Relaxed point defects in YZn3P3 (P63/mmc)

Each is one defect in a periodic cell, named by the atoms that it adds and removes. Nearby atoms may have rearranged, and its site needn't be the most stable one. Unless it was free, the lattice is the bulk crystal's, which may come from another functional.

Zn in place of one Y atom (P42Y13Zn43, charge -1), relaxed in r2SCAN:
98
Lattice="7.943 6.8789 0 9.9288 -3.4394 0 3.9715 0 -19.7971" pbc="T T T"
Y 7.983 0 -19.769
Y 11.94 -0.039 -19.752
Y 15.904 0.046 -19.783
Y 17.955 3.449 -19.795
Y 13.875 3.485 -19.748
P 11.922 -2.28 -18.098
P 5.945 1.143 -18.084
P 9.95 1.164 -18.118
P 13.924 1.152 -18.101
P 17.9 1.166 -18.111
P 11.926 4.591 -18.09
P 15.904 4.6 -18.105
Zn 7.997 2.322 -17.254
Zn 19.925 2.338 -17.266
Zn 13.881 -1.161 -17.238
Zn 9.982 -1.15 -17.23
Zn 11.933 2.339 -17.236
Zn 15.917 2.307 -17.238
Zn 13.893 5.716 -17.238
Zn 11.713 4.459 -15.069
Zn 11.711 -2.412 -15.007
Zn 13.698 1.021 -14.967
Zn 15.685 4.472 -14.974
Zn 5.748 1.014 -14.933
Zn 9.729 1.025 -14.93
Zn 17.68 1.036 -14.934
P 7.724 2.16 -14.869
P 9.715 -1.279 -14.828
P 13.688 -1.281 -14.832
P 11.705 2.157 -14.829
P 15.674 2.161 -14.845
P 9.726 5.603 -14.842
P 13.685 5.59 -14.832
Zn 5.951 -1.167 -12.463
Zn 9.932 -1.152 -12.457
Zn 13.897 -1.15 -12.461
Zn 7.94 2.287 -12.471
Zn 11.924 2.293 -12.461
Zn 15.886 2.289 -12.459
Zn 9.939 5.728 -12.474
P 11.909 -2.297 -11.572
P 5.956 1.137 -11.587
P 9.921 1.141 -11.581
P 13.894 1.141 -11.573
P 7.938 4.58 -11.586
P 11.91 4.577 -11.571
P 15.877 4.578 -11.572
Y 3.965 -0.012 -9.909
Y 7.934 -0.008 -9.902
Y 11.903 -0.005 -9.904
Y 5.951 3.431 -9.906
Y 9.923 3.431 -9.904
Y 13.891 3.433 -9.895
Y 17.861 3.43 -9.903
P 5.948 -1.15 -8.215
P 9.91 -1.153 -8.225
P 13.896 -1.156 -8.234
P 7.938 2.286 -8.219
P 11.902 2.288 -8.216
P 15.874 2.277 -8.228
P 9.922 5.716 -8.223
Zn 11.902 -2.299 -7.396
Zn 5.951 1.143 -7.34
Zn 9.915 1.14 -7.336
Zn 13.889 1.141 -7.343
Zn 7.918 4.581 -7.333
Zn 11.905 4.582 -7.333
Zn 15.867 4.558 -7.336
P 8.057 -2.229 -4.956
P 12.039 -2.21 -5.021
P 14.008 1.229 -4.968
P 8.052 4.668 -4.953
Zn 10.032 -1.094 -4.866
P 6.077 1.223 -4.942
P 10.042 1.215 -4.935
Zn 4.088 2.369 -4.891
Zn 12.016 2.364 -4.86
P 12.025 4.671 -4.926
Zn 10.026 5.804 -4.864
Zn 6.072 -1.085 -4.848
Zn 8.054 2.368 -4.838
Zn 15.984 2.349 -4.699
Zn 2.054 1.187 -2.662
Zn 7.971 -2.332 -2.53
Zn 5.973 1.162 -2.54
Zn 9.95 1.185 -2.531
Zn 13.907 1.173 -2.55
Zn 7.925 4.616 -2.526
Zn 11.932 4.616 -2.525
P 9.958 -1.187 -1.689
P 5.977 -1.139 -1.673
P 3.98 2.295 -1.662
P 7.958 2.29 -1.663
P 11.904 2.321 -1.656
P 15.87 2.28 -1.709
P 9.892 5.78 -1.67
Zn 0.798 0.479 -0.238
Y 6.01 3.506 -0.002
